Relaxed structures from a DFT study of the reaction O-SiMe3* + Sn(NMe2)4 → O-Sn(NMe2)3* + SiMe3(NMe2) (inhibitor's displacement; following O-H* + SiMe3(NMe2) → O-SiMe3* + HNMe2; the grafted Si is bonded to one O of the surface) on α-cristobalite SiO2(101) with 4.9 single silanols per nm²

They can include metastable forms and reference structures, such as a clean host or a free molecule. Learned potentials proposed many of the starting structures, and made any amorphous part.

A slab (C11H48N4O64Si33Sn), relaxed in r2SCAN+rVV10 with the first 40 atoms held:
161
Lattice="12.8567 0 0 -2.0524 12.6918 0 0 0 27.5" pbc="T T F"
H 7.08 2.814 6
H 3.353 5.987 6
H -0.375 9.16 6
H 8.755 12.333 6
H 1.73 0.184 6.474
H 10.859 3.357 6.474
H 7.132 6.53 6.474
H 3.405 9.703 6.474
O 5.86 1.102 7.332
O 2.133 4.275 7.332
O 11.262 7.448 7.332
O 7.535 10.621 7.332
Si 6.589 2.542 7.355
Si 2.862 5.715 7.355
Si -0.866 8.888 7.355
Si 8.264 12.061 7.355
Si 2.254 0.294 7.843
O 9.266 0.518 7.774
Si 11.383 3.467 7.843
O 5.539 3.691 7.774
Si 7.656 6.64 7.843
O 1.812 6.864 7.774
Si 3.929 9.813 7.843
O 10.942 10.037 7.774
O 0 2.816 7.898
O 9.129 5.989 7.898
O 5.402 9.162 7.898
O 1.675 12.335 7.898
Si 5.232 0.017 8.345
O 2.383 1.84 8.29
Si 1.505 3.19 8.345
O 11.512 5.013 8.29
Si 10.634 6.363 8.345
O 7.785 8.186 8.29
Si 6.907 9.536 8.345
O 4.058 11.358 8.29
O 7.806 2.577 8.414
O 4.078 5.75 8.414
O 0.351 8.923 8.414
O 9.48 12.096 8.414
Si 9.101 1.722 8.842
Si 5.375 4.893 8.847
O 10.41 2.668 8.868
O 6.681 5.844 8.864
Si 1.651 8.065 8.854
O 2.953 9.021 8.864
Si 10.776 11.24 8.857
O -0.771 12.186 8.865
O 5.262 0.62 9.843
O 1.558 3.799 9.837
O 10.69 6.973 9.838
O 6.953 10.176 9.824
O 8.847 1.15 10.326
O 5.152 4.323 10.339
O 1.469 7.5 10.357
O 10.543 10.711 10.368
O 5.55 8.436 11.19
Si 4.643 0.366 11.309
O 0.202 2.085 11.29
Si 0.951 3.521 11.304
O 9.3 5.267 11.272
Si 10.078 6.684 11.3
Si 6.305 9.865 11.262
O 1.776 11.658 11.306
O -0.09 4.709 11.639
O 9.04 7.877 11.641
O 5.25 11.028 11.632
O 3.645 1.577 11.674
Si 9.409 1.303 11.828
Si 5.718 4.498 11.843
O 10.881 0.655 11.912
Si 1.966 7.679 11.888
Si 11.048 10.856 11.899
O 7.182 3.841 11.958
O -0.335 10.213 12.025
O 3.453 7.082 12.091
O 9.524 2.835 12.317
O 5.848 6.055 12.263
Si 5.003 7.426 12.34
O 2.044 9.236 12.322
O 5.822 0.342 12.418
Si 12.371 1.097 12.376
O 2.123 3.557 12.416
Si 8.701 4.233 12.369
O 11.242 6.695 12.421
O 7.464 9.865 12.39
Si 1.189 10.606 12.385
O -1.707 12.39 12.412
O 8.411 0.482 12.803
Si 3.454 2.721 12.808
O 4.709 3.739 12.848
Si -0.29 5.832 12.792
O 0.952 6.871 12.846
Si 8.783 9.005 12.766
Si 5.09 12.172 12.765
O 10.035 10.026 12.856
O 12.361 1.885 13.786
O 8.825 4.924 13.821
O 5.194 8.141 13.798
O 1.307 11.271 13.854
H 6.101 8.165 14.131
H -0.433 4.147 14.212
O -0.449 5.114 14.234
O 8.447 8.287 14.191
O 4.992 11.503 14.243
H 3.161 1.11 14.307
O 3.334 2.056 14.279
H 8.759 7.377 14.288
H 4.782 10.562 14.267
H 11.72 1.58 14.509
H 7.654 1.75 14.625
H 8.772 4.286 14.611
H 9.053 11.903 14.567
H 6.589 3.157 14.71
H 7.391 12.438 14.825
H -0.464 8.898 14.864
H 2.772 8.897 15.133
H -1.348 10.383 15.2
C 7.249 2.509 15.295
C 8.356 12.309 15.311
Si 1.108 10.728 15.418
C -0.491 9.779 15.512
N 10.928 0.896 15.814
H 0.024 0.148 15.913
N 8.342 3.307 15.877
C 2.547 9.647 15.895
H 6.631 2.017 16.058
H 3.445 10.248 16.059
H 8.258 11.559 16.106
H 7.156 5.013 16.155
H 2.308 0.23 16.259
H 4.064 0.122 16.39
H 10.883 4.763 16.436
H -0.679 9.432 16.531
C 1.082 12.248 16.495
C 12.165 0.65 16.572
C 7.775 4.34 16.758
H 2.334 9.115 16.825
H -0.245 1.592 16.893
H 6.207 12.047 16.948
Sn 9.65 2.086 16.95
H -0.41 4.186 17.014
H 8.569 4.922 17.226
C 11.429 4.459 17.332
H 12.007 0.008 17.45
H 7.137 3.92 17.548
H 0.983 11.967 17.547
H 6.81 0.05 17.68
C 5.813 12.484 17.865
N 10.746 3.384 18.032
H 11.518 5.338 17.984
N 8.65 0.939 18.292
H 5.828 11.708 18.642
H -0.348 2.645 18.983
C 11.467 2.93 19.204
H 6.999 1.882 19.259
C 8.052 1.607 19.434
H 10.973 2.068 19.656
H 8.601 2.516 19.687
H 11.505 3.729 19.956
H 8.073 0.946 20.312

A slab (C11H48N4O64Si33Sn), relaxed in r2SCAN+rVV10 with the first 40 atoms held:
161
Lattice="12.8567 0 0 -2.0524 12.6918 0 0 0 27.5" pbc="T T F"
H 7.08 2.814 6
H 3.353 5.987 6
H -0.375 9.16 6
H 8.755 12.333 6
H 1.73 0.184 6.474
H 10.859 3.357 6.474
H 7.132 6.53 6.474
H 3.405 9.703 6.474
O 5.86 1.102 7.332
O 2.133 4.275 7.332
O 11.262 7.448 7.332
O 7.535 10.621 7.332
Si 6.589 2.542 7.355
Si 2.862 5.715 7.355
Si -0.866 8.888 7.355
Si 8.264 12.061 7.355
Si 2.254 0.294 7.843
O 9.266 0.518 7.774
Si 11.383 3.467 7.843
O 5.539 3.691 7.774
Si 7.656 6.64 7.843
O 1.812 6.864 7.774
Si 3.929 9.813 7.843
O 10.942 10.037 7.774
O 0 2.816 7.898
O 9.129 5.989 7.898
O 5.402 9.162 7.898
O 1.675 12.335 7.898
Si 5.232 0.017 8.345
O 2.383 1.84 8.29
Si 1.505 3.19 8.345
O 11.512 5.013 8.29
Si 10.634 6.363 8.345
O 7.785 8.186 8.29
Si 6.907 9.536 8.345
O 4.058 11.358 8.29
O 7.806 2.577 8.414
O 4.078 5.75 8.414
O 0.351 8.923 8.414
O 9.48 12.096 8.414
Si 9.102 1.721 8.845
O 10.411 2.668 8.867
Si 5.38 4.894 8.853
O 6.682 5.849 8.863
Si 1.648 8.065 8.854
O 2.953 9.018 8.865
Si 10.776 11.242 8.858
O -0.77 12.186 8.865
O 5.246 0.623 9.844
O 1.547 3.766 9.849
O 10.704 7.02 9.811
O 6.933 10.176 9.824
O 8.856 1.159 10.337
O 5.213 4.33 10.358
O 1.446 7.492 10.354
O 10.532 10.73 10.37
O 9.329 5.238 11.141
Si 10.048 6.688 11.236
O 5.469 8.479 11.195
Si 4.644 0.376 11.321
Si 0.953 3.495 11.323
Si 6.276 9.881 11.262
O 1.794 11.658 11.332
O 0.227 2.052 11.385
O -0.105 4.685 11.624
O 8.968 7.829 11.588
O 5.27 11.077 11.65
O 3.643 1.587 11.695
Si 9.422 1.314 11.841
O 10.886 0.662 11.939
Si 5.728 4.545 11.88
Si 1.933 7.662 11.888
Si 11.033 10.836 11.907
O -0.339 10.215 12
O 7.211 3.944 12.093
O 3.414 7.055 12.088
O 9.56 2.864 12.288
Si 8.768 4.269 12.318
O 5.828 6.108 12.272
Si 4.949 7.459 12.348
O 2.016 9.213 12.329
O 5.838 0.379 12.41
O 2.132 3.585 12.424
O 11.201 6.705 12.368
O 7.447 9.825 12.373
Si 1.18 10.599 12.391
Si 12.361 1.072 12.465
O -1.742 12.348 12.488
Si -0.345 5.829 12.74
Si 8.756 8.951 12.736
O 8.431 0.521 12.835
Si 3.463 2.743 12.822
O 0.915 6.835 12.84
O 10.033 9.939 12.815
Si 5.106 12.218 12.789
O 4.717 3.761 12.855
O 9.016 5.035 13.745
O 5.1 8.175 13.806
O 12.347 1.852 13.878
O 1.287 11.242 13.864
H 9.937 5.038 14.049
O 8.445 8.201 14.148
H -0.422 4.177 14.219
O -0.702 5.101 14.155
H 8.65 7.257 14.178
H 5.994 8.213 14.171
O 3.343 2.109 14.305
H 4.634 10.666 14.315
O 4.998 11.557 14.265
H 2.987 1.219 14.379
H 6.7 1.888 14.434
H 7.921 11.127 14.369
H 11.672 1.747 14.635
H 8.253 2.695 14.692
H 0.006 8.521 14.762
H -1.255 9.748 14.909
H 9.226 12.151 14.981
C 7.305 2.442 15.164
C 8.583 11.303 15.227
H 9.226 10.424 15.348
H 6.772 3.38 15.373
C -0.326 9.381 15.351
Si 0.983 10.703 15.414
H 2.975 9.236 15.489
H -0.479 12.64 15.841
H 9.806 3.652 15.885
C 2.566 10.029 16.123
H 6.292 10.144 16.06
H 5.806 0.463 16.162
N 10.892 1.856 16.169
H 11.532 3.871 16.229
H 3.32 10.813 16.227
C 0.383 12.196 16.349
H 3.211 0.269 16.442
N 7.518 1.704 16.392
H -0.556 9.021 16.357
C 10.646 3.275 16.468
N 7.861 11.54 16.46
H 0.094 1.948 16.626
H 12.22 0.346 16.833
Sn 9.238 0.725 16.822
C 7.027 10.413 16.833
C 6.283 1.13 16.896
C 12.054 1.416 16.964
H 7.66 9.532 17.006
H 5.569 1.933 17.123
H 2.397 9.599 17.113
H 0.062 11.931 17.359
H 10.425 3.444 17.533
H 6.461 0.568 17.816
H 6.486 10.628 17.758
H 11.925 1.614 18.037
N 9.146 0.718 18.835
H 7.877 2.38 18.934
H 8.434 11.813 19.021
C 8.437 1.718 19.597
C 7.895 12.525 19.648
H 10.687 0.388 20.248
H 9.123 2.337 20.196
H 7.723 1.259 20.298
H 7.272 11.954 20.353

A slab (C11H48N4O64Si33Sn), relaxed in r2SCAN+rVV10 with the first 40 atoms held:
161
Lattice="12.8567 0 0 -2.0524 12.6918 0 0 0 27.5" pbc="T T F"
H 7.08 2.814 6
H 3.353 5.987 6
H -0.375 9.16 6
H 8.755 12.333 6
H 1.73 0.184 6.474
H 10.859 3.357 6.474
H 7.132 6.53 6.474
H 3.405 9.703 6.474
O 5.86 1.102 7.332
O 2.133 4.275 7.332
O 11.262 7.448 7.332
O 7.535 10.621 7.332
Si 6.589 2.542 7.355
Si 2.862 5.715 7.355
Si -0.866 8.888 7.355
Si 8.264 12.061 7.355
Si 2.254 0.294 7.843
O 9.266 0.518 7.774
Si 11.383 3.467 7.843
O 5.539 3.691 7.774
Si 7.656 6.64 7.843
O 1.812 6.864 7.774
Si 3.929 9.813 7.843
O 10.942 10.037 7.774
O 0 2.816 7.898
O 9.129 5.989 7.898
O 5.402 9.162 7.898
O 1.675 12.335 7.898
Si 5.232 0.017 8.345
O 2.383 1.84 8.29
Si 1.505 3.19 8.345
O 11.512 5.013 8.29
Si 10.634 6.363 8.345
O 7.785 8.186 8.29
Si 6.907 9.536 8.345
O 4.058 11.358 8.29
O 7.806 2.577 8.414
O 4.078 5.75 8.414
O 0.351 8.923 8.414
O 9.48 12.096 8.414
Si 9.103 1.721 8.847
O 10.41 2.67 8.866
Si 5.379 4.894 8.852
O 6.681 5.849 8.863
Si 1.649 8.063 8.854
O 2.952 9.019 8.865
Si 10.776 11.242 8.859
O -0.77 12.186 8.864
O 5.255 0.62 9.845
O 1.547 3.781 9.844
O 10.692 7.019 9.812
O 6.927 10.176 9.824
O 8.861 1.164 10.341
O 1.452 7.474 10.347
O 5.203 4.333 10.356
O 10.54 10.732 10.375
O 9.268 5.273 11.15
Si 10.013 6.711 11.232
O 5.438 8.504 11.2
Si 4.619 0.391 11.309
O 0.166 2.08 11.32
Si 0.913 3.514 11.302
Si 6.253 9.904 11.258
O 1.745 11.687 11.314
O -0.132 4.718 11.593
O 8.949 7.876 11.563
O 5.25 11.111 11.628
O 3.633 1.621 11.653
Si 9.393 1.339 11.857
Si 5.69 4.554 11.885
Si 1.913 7.671 11.887
Si 11.014 10.861 11.92
O 10.854 0.688 11.998
O 7.168 3.951 12.121
O 3.393 7.078 12.136
O -0.362 10.238 12.06
O 9.526 2.895 12.285
Si 8.724 4.293 12.327
O 5.799 6.121 12.267
O 1.998 9.232 12.279
O 5.782 0.381 12.436
Si 12.353 1.114 12.45
O 2.075 3.587 12.426
O 11.162 6.722 12.37
Si 4.934 7.48 12.357
O 7.414 9.861 12.383
Si 1.172 10.618 12.387
O -1.764 12.382 12.473
Si -0.38 5.844 12.727
Si 8.726 8.982 12.724
O 8.368 0.564 12.835
Si 3.409 2.748 12.8
O 4.657 3.78 12.846
O 0.876 6.859 12.835
O 9.998 9.974 12.822
Si 5.067 12.231 12.787
O 12.4 1.952 13.821
O 8.971 5.064 13.752
O 5.143 8.202 13.809
O 1.357 11.24 13.862
H -0.498 4.148 14.148
H 9.887 5.046 14.07
O -0.735 5.089 14.128
H 8.621 7.262 14.141
H 6.05 8.193 14.146
O 8.402 8.204 14.121
H 4.817 10.572 14.241
O 4.945 11.528 14.245
O 3.206 2.061 14.253
H 3.532 1.162 14.355
H 7.781 11.301 14.647
H 12.058 1.718 14.766
H 9.352 12.059 14.959
H 7.695 1.764 15.108
H 9.235 2.634 15.109
H 1.898 8.346 15.08
H -0.891 9.345 15.063
H -1.278 11.052 15.222
H 9.143 10.337 15.263
C 8.647 11.309 15.327
Si 1.154 10.687 15.422
H 3.265 9.362 15.531
C -0.646 10.255 15.618
C 8.311 2.48 15.671
H 7.776 3.436 15.694
C 2.205 9.181 15.714
H 1.054 1.429 16.199
H -0.07 3.582 16.244
H 2.716 12.384 16.262
H 3.104 0.276 16.423
N 11.833 1.707 16.364
H 11.017 3.66 16.366
C 1.694 12.09 16.517
H 6.374 10.619 16.605
H -1.906 12.658 16.634
C 11.906 3.132 16.714
H -0.924 10.092 16.662
N 8.287 11.569 16.709
C 0.218 1.043 16.793
H 2.103 8.854 16.753
N 8.599 2.038 17.026
H 6.779 0.933 17.23
H 7.718 9.607 17.164
C 7.301 10.622 17.2
Sn 10.188 0.805 17.298
H 1.689 11.793 17.569
C 7.381 1.697 17.746
H 6.753 2.591 17.85
H 12 3.293 17.797
H 0.44 1.22 17.854
H 7.041 10.842 18.239
H 7.615 1.331 18.748
H 9.354 11.587 19.244
N 10.388 0.724 19.299
H 9.551 2.623 19.596
C 9.164 12.413 19.931
C 10.142 1.88 20.133
H 12.189 0.125 20.255
H 11.075 2.364 20.464
H 8.669 12.005 20.823
H 9.587 1.597 21.039

A slab (C11H48N4O64Si33Sn), relaxed in r2SCAN+rVV10 with the first 40 atoms held:
161
Lattice="12.8567 0 0 -2.0524 12.6918 0 0 0 27.5" pbc="T T F"
H 7.08 2.814 6
H 3.353 5.987 6
H -0.375 9.16 6
H 8.755 12.333 6
H 1.73 0.184 6.474
H 10.859 3.357 6.474
H 7.132 6.53 6.474
H 3.405 9.703 6.474
O 5.86 1.102 7.332
O 2.133 4.275 7.332
O 11.262 7.448 7.332
O 7.535 10.621 7.332
Si 6.589 2.542 7.355
Si 2.862 5.715 7.355
Si -0.866 8.888 7.355
Si 8.264 12.061 7.355
Si 2.254 0.294 7.843
O 9.266 0.518 7.774
Si 11.383 3.467 7.843
O 5.539 3.691 7.774
Si 7.656 6.64 7.843
O 1.812 6.864 7.774
Si 3.929 9.813 7.843
O 10.942 10.037 7.774
O 0 2.816 7.898
O 9.129 5.989 7.898
O 5.402 9.162 7.898
O 1.675 12.335 7.898
Si 5.232 0.017 8.345
O 2.383 1.84 8.29
Si 1.505 3.19 8.345
O 11.512 5.013 8.29
Si 10.634 6.363 8.345
O 7.785 8.186 8.29
Si 6.907 9.536 8.345
O 4.058 11.358 8.29
O 7.806 2.577 8.414
O 4.078 5.75 8.414
O 0.351 8.923 8.414
O 9.48 12.096 8.414
Si 9.105 1.72 8.847
Si 10.774 11.237 8.849
O 10.408 2.674 8.865
Si 5.382 4.895 8.852
O 6.681 5.853 8.863
Si 1.648 8.065 8.86
O 2.953 9.018 8.865
O -0.774 12.186 8.866
O 5.29 0.62 9.838
O 1.493 3.795 9.85
O 10.665 7.051 9.793
O 6.939 10.178 9.824
O 8.897 1.147 10.341
O 10.527 10.654 10.335
O 5.227 4.338 10.361
O 1.453 7.51 10.37
O 9.284 5.31 11.176
Si 10.014 6.757 11.227
O 5.458 8.525 11.222
Si 4.623 0.384 11.283
O 0.119 2.128 11.345
Si 0.894 3.549 11.337
Si 6.268 9.928 11.262
O 1.739 11.684 11.265
O 3.639 1.625 11.578
O 8.939 7.91 11.58
O 5.264 11.139 11.612
O -0.112 4.755 11.727
Si 9.405 1.347 11.862
Si 5.713 4.566 11.89
Si 1.92 7.706 11.911
Si 11.032 10.823 11.86
O -0.351 10.181 12.008
O 10.855 0.684 12.077
O 3.4 7.105 12.142
O 7.195 3.983 12.151
O 9.546 2.91 12.251
Si 8.758 4.314 12.346
O 5.799 6.134 12.275
O 11.189 6.813 12.32
O 2.026 9.27 12.321
O -1.698 12.367 12.296
O 5.759 0.368 12.434
Si 12.392 1.07 12.433
O 2.103 3.564 12.417
Si 4.942 7.497 12.368
O 7.422 9.906 12.397
Si 1.16 10.635 12.353
Si 8.734 9.025 12.736
O 8.342 0.607 12.832
Si 3.446 2.727 12.751
O 4.675 3.778 12.837
Si -0.398 5.929 12.813
O 10.013 10.011 12.828
Si 5.062 12.245 12.781
O 0.899 6.909 12.883
O 9.043 5.038 13.786
O 5.143 8.207 13.829
O 1.265 11.35 13.8
O -0.254 1.715 13.882
H 9.987 5.124 14.022
H 3.365 1.003 14.131
O 3.34 1.965 14.181
O 11.955 5.37 14.232
H 8.678 7.354 14.212
H 6.054 8.216 14.155
O 8.414 8.281 14.153
H 4.847 10.566 14.221
O 4.947 11.525 14.23
H 12.078 1.552 14.734
H 9.548 1.348 14.871
H 10.096 3.021 15.014
H -0.374 4.93 15.017
H 2.07 4.45 15.096
H 0.923 8.487 15.071
H -1.438 10.408 15.1
H 1.284 2.875 15.173
H 2.562 9.038 15.424
Si 0.969 10.943 15.387
H -1.194 12.132 15.373
C 9.941 2.094 15.567
C 1.508 9.185 15.676
C -0.86 11.134 15.677
C 1.545 3.753 15.759
H 8.678 12.27 15.999
N 11.216 1.613 16.125
H 3.004 12.108 16.143
H 3.651 0.468 16.328
H 9.175 2.265 16.336
N 0.331 4.404 16.274
H 1.189 6.312 16.386
C 1.949 12.13 16.429
H 2.241 3.467 16.558
H 10.579 5.633 16.621
H 1.372 8.914 16.727
H -1.111 10.994 16.732
C 11.018 0.307 16.764
H 9.03 4.812 16.852
C 0.687 5.599 17.049
H 9.883 12.653 17.235
Sn 12.009 3.083 17.362
C 9.905 5.224 17.377
H 10.224 0.326 17.523
H 1.105 0.814 17.495
H -0.205 6.078 17.455
H 1.878 11.86 17.486
H 1.371 5.371 17.877
H 9.555 6.059 17.998
N 10.585 4.242 18.208
C 1.256 1.251 18.484
H 2.234 1.754 18.474
H 8.81 3.146 18.684
N 0.168 2.147 18.837
H 1.32 0.424 19.206
C 9.684 3.616 19.161
H 10.204 2.851 19.743
H 9.304 4.368 19.865
C 0.417 2.854 20.08
H 1.373 3.4 20.075
H -0.379 3.572 20.283
H 0.452 2.144 20.917

A slab (C6H33N3O64Si32Sn), relaxed in r2SCAN+rVV10 with the first 40 atoms held:
139
Lattice="12.8567 0 0 -2.0524 12.6918 0 0 0 27.5" pbc="T T F"
H 7.08 2.814 6
H 3.353 5.987 6
H -0.375 9.16 6
H 8.755 12.333 6
H 1.73 0.184 6.474
H 10.859 3.357 6.474
H 7.132 6.53 6.474
H 3.405 9.703 6.474
O 5.86 1.102 7.332
O 2.133 4.275 7.332
O 11.262 7.448 7.332
O 7.535 10.621 7.332
Si 6.589 2.542 7.355
Si 2.862 5.715 7.355
Si -0.866 8.888 7.355
Si 8.264 12.061 7.355
Si 2.254 0.294 7.843
O 9.266 0.518 7.774
Si 11.383 3.467 7.843
O 5.539 3.691 7.774
Si 7.656 6.64 7.843
O 1.812 6.864 7.774
Si 3.929 9.813 7.843
O 10.942 10.037 7.774
O 0 2.816 7.898
O 9.129 5.989 7.898
O 5.402 9.162 7.898
O 1.675 12.335 7.898
Si 5.232 0.017 8.345
O 2.383 1.84 8.29
Si 1.505 3.19 8.345
O 11.512 5.013 8.29
Si 10.634 6.363 8.345
O 7.785 8.186 8.29
Si 6.907 9.536 8.345
O 4.058 11.358 8.29
O 7.806 2.577 8.414
O 4.078 5.75 8.414
O 0.351 8.923 8.414
O 9.48 12.096 8.414
Si 10.776 11.238 8.847
Si 9.109 1.72 8.852
O 10.407 2.679 8.863
Si 5.376 4.888 8.855
O 6.679 5.845 8.865
Si 1.652 8.066 8.855
O 2.955 9.019 8.864
O -0.775 12.189 8.866
O 5.239 0.654 9.835
O 1.522 3.861 9.804
O 10.671 7.001 9.825
O 6.929 10.168 9.828
O 5.18 4.291 10.347
O 10.531 10.661 10.335
O 8.948 1.151 10.355
O 1.472 7.508 10.365
O 0.125 2.147 11.216
Si 0.874 3.585 11.246
O 9.203 5.333 11.221
O 1.76 11.653 11.208
Si 4.598 0.378 11.295
Si 9.996 6.745 11.261
O 5.496 8.495 11.257
Si 6.272 9.919 11.277
O -0.169 4.768 11.602
O 8.98 7.95 11.599
O 5.257 11.12 11.62
O 3.582 1.571 11.699
Si 9.423 1.364 11.89
Si 5.66 4.492 11.882
Si 1.934 7.707 11.905
Si 11.056 10.847 11.851
O -0.336 10.197 12.004
O 7.142 3.899 12.119
O 10.901 0.773 12.156
O 5.771 6.061 12.238
O 3.407 7.104 12.168
O -1.659 12.407 12.248
O 9.531 2.932 12.272
O 2.058 3.639 12.334
O 2.022 9.262 12.334
Si 1.181 10.649 12.347
O 5.768 0.359 12.415
Si 12.459 1.119 12.365
Si 8.681 4.298 12.36
O 11.147 6.752 12.4
Si 4.966 7.45 12.382
O 7.444 9.934 12.392
Si -0.384 5.892 12.747
Si 8.76 9.071 12.749
O 8.367 0.582 12.823
Si 3.329 2.743 12.794
O 0.882 6.896 12.84
O 10.031 10.069 12.839
Si 5.071 12.237 12.783
O 4.638 3.703 12.859
O 1.303 11.418 13.741
O -0.119 1.814 13.816
O 8.888 5.007 13.82
O 5.21 8.081 13.86
H 0.822 1.881 14.059
H 6.126 8.27 14.105
O 2.836 2.179 14.223
H 9.793 4.97 14.161
O -0.709 5.169 14.173
H 8.686 7.406 14.238
O 8.443 8.337 14.171
H -0.379 4.27 14.286
O 4.992 11.591 14.257
H 4.326 10.925 14.527
H 3.315 1.546 14.846
H -1.609 11.557 14.886
H 5.84 0.803 15.04
H 2.02 8.577 14.96
H 3.626 8.127 15.522
H -0.899 9.23 15.488
Sn 1.558 11.421 15.686
H 5.323 2.309 15.813
C 2.741 8.716 15.769
H 1.042 0.221 15.851
C 5.373 1.22 15.928
N 3.125 10.128 15.881
C -1.319 11.867 15.898
N 4.013 0.699 16.095
C -0.679 9.629 16.49
N -0.269 11.032 16.482
H 10.643 11.814 16.53
H 2.305 8.322 16.697
H 6.014 1.004 16.792
H 4.952 9.757 16.822
H 0.086 9.005 16.953
C 4.041 10.339 17
H 11.263 9.532 17.084
H 4.331 11.388 17.062
H 3.275 2.306 17.22
C 3.407 1.224 17.322
H 2.432 0.771 17.502
H 3.625 10.023 17.968
H 4.036 1.042 18.202

A slab (C6H33N3O64Si32Sn), relaxed in r2SCAN+rVV10 with the first 40 atoms held:
139
Lattice="12.8567 0 0 -2.0524 12.6918 0 0 0 27.5" pbc="T T F"
H 7.08 2.814 6
H 3.353 5.987 6
H -0.375 9.16 6
H 8.755 12.333 6
H 1.73 0.184 6.474
H 10.859 3.357 6.474
H 7.132 6.53 6.474
H 3.405 9.703 6.474
O 5.86 1.102 7.332
O 2.133 4.275 7.332
O 11.262 7.448 7.332
O 7.535 10.621 7.332
Si 6.589 2.542 7.355
Si 2.862 5.715 7.355
Si -0.866 8.888 7.355
Si 8.264 12.061 7.355
Si 2.254 0.294 7.843
O 9.266 0.518 7.774
Si 11.383 3.467 7.843
O 5.539 3.691 7.774
Si 7.656 6.64 7.843
O 1.812 6.864 7.774
Si 3.929 9.813 7.843
O 10.942 10.037 7.774
O 0 2.816 7.898
O 9.129 5.989 7.898
O 5.402 9.162 7.898
O 1.675 12.335 7.898
Si 5.232 0.017 8.345
O 2.383 1.84 8.29
Si 1.505 3.19 8.345
O 11.512 5.013 8.29
Si 10.634 6.363 8.345
O 7.785 8.186 8.29
Si 6.907 9.536 8.345
O 4.058 11.358 8.29
O 7.806 2.577 8.414
O 4.078 5.75 8.414
O 0.351 8.923 8.414
O 9.48 12.096 8.414
Si 10.775 11.238 8.846
Si 9.109 1.72 8.853
O 10.408 2.679 8.863
Si 5.376 4.889 8.853
O 6.679 5.846 8.865
Si 1.652 8.066 8.855
O 2.954 9.02 8.864
O -0.775 12.188 8.867
O 5.243 0.642 9.839
O 1.524 3.849 9.811
O 10.674 7.006 9.823
O 6.922 10.172 9.828
O 5.183 4.291 10.343
O 10.518 10.661 10.331
O 8.952 1.153 10.356
O 1.475 7.503 10.363
O 0.127 2.142 11.235
O 9.211 5.333 11.213
O 1.751 11.663 11.241
Si 4.599 0.384 11.3
Si 0.878 3.578 11.256
Si 9.999 6.747 11.257
O 5.482 8.511 11.259
Si 6.266 9.93 11.279
O -0.163 4.765 11.604
O 8.976 7.946 11.597
O 5.259 11.136 11.632
O 3.589 1.59 11.675
Si 11.05 10.84 11.845
Si 9.427 1.368 11.891
Si 5.67 4.502 11.873
Si 1.937 7.702 11.903
O -0.344 10.178 11.975
O 7.15 3.904 12.112
O 10.901 0.767 12.16
O 5.783 6.072 12.22
O 3.409 7.101 12.171
O 9.543 2.937 12.27
O 2.023 9.259 12.326
Si 1.164 10.633 12.349
O -1.656 12.396 12.25
O 5.76 0.371 12.428
Si 12.461 1.106 12.378
O 2.057 3.634 12.352
Si 8.689 4.3 12.354
O 11.15 6.754 12.397
Si 4.969 7.454 12.38
O 7.442 9.933 12.391
Si -0.382 5.891 12.745
Si 8.756 9.067 12.745
O 8.363 0.603 12.826
Si 3.346 2.75 12.786
O 0.884 6.894 12.84
O 10.03 10.06 12.836
Si 5.069 12.255 12.795
O 4.645 3.721 12.851
O -0.12 1.786 13.836
O 8.894 5.014 13.813
O 1.227 11.36 13.772
O 5.217 8.073 13.862
H 0.815 1.816 14.101
H 6.135 8.261 14.103
O 2.9 2.159 14.218
H 9.798 4.974 14.156
O -0.713 5.17 14.172
H 8.677 7.397 14.227
O 8.441 8.33 14.167
H -0.371 4.277 14.292
O 4.986 11.617 14.269
H 4.364 10.895 14.534
H -0.86 9.961 14.72
H 3.408 1.502 14.782
H 2.058 8.579 14.882
H 6.035 0.654 15.525
H 3.592 8.019 15.537
C 2.753 8.693 15.716
Sn 1.638 11.349 15.675
C -0.922 9.798 15.795
N 3.252 10.074 15.782
H -0.633 8.757 16.005
N 4.005 0.631 16.113
H 5.379 2.211 16.06
H 10.883 9.917 16.08
C 5.375 1.131 16.249
N -0.109 10.77 16.513
H 2.242 8.384 16.64
H 5.027 9.579 16.765
C 4.166 10.239 16.913
H 2.113 0.797 17.03
H 3.073 2.285 16.995
H 4.539 11.263 16.954
C 3.121 1.2 17.134
H 5.779 0.967 17.257
H 3.712 9.98 17.88
C -0.121 10.543 17.947
H 3.479 1.006 18.154
H 0.231 9.54 18.233
H -1.143 10.65 18.329
H 0.5 11.28 18.464
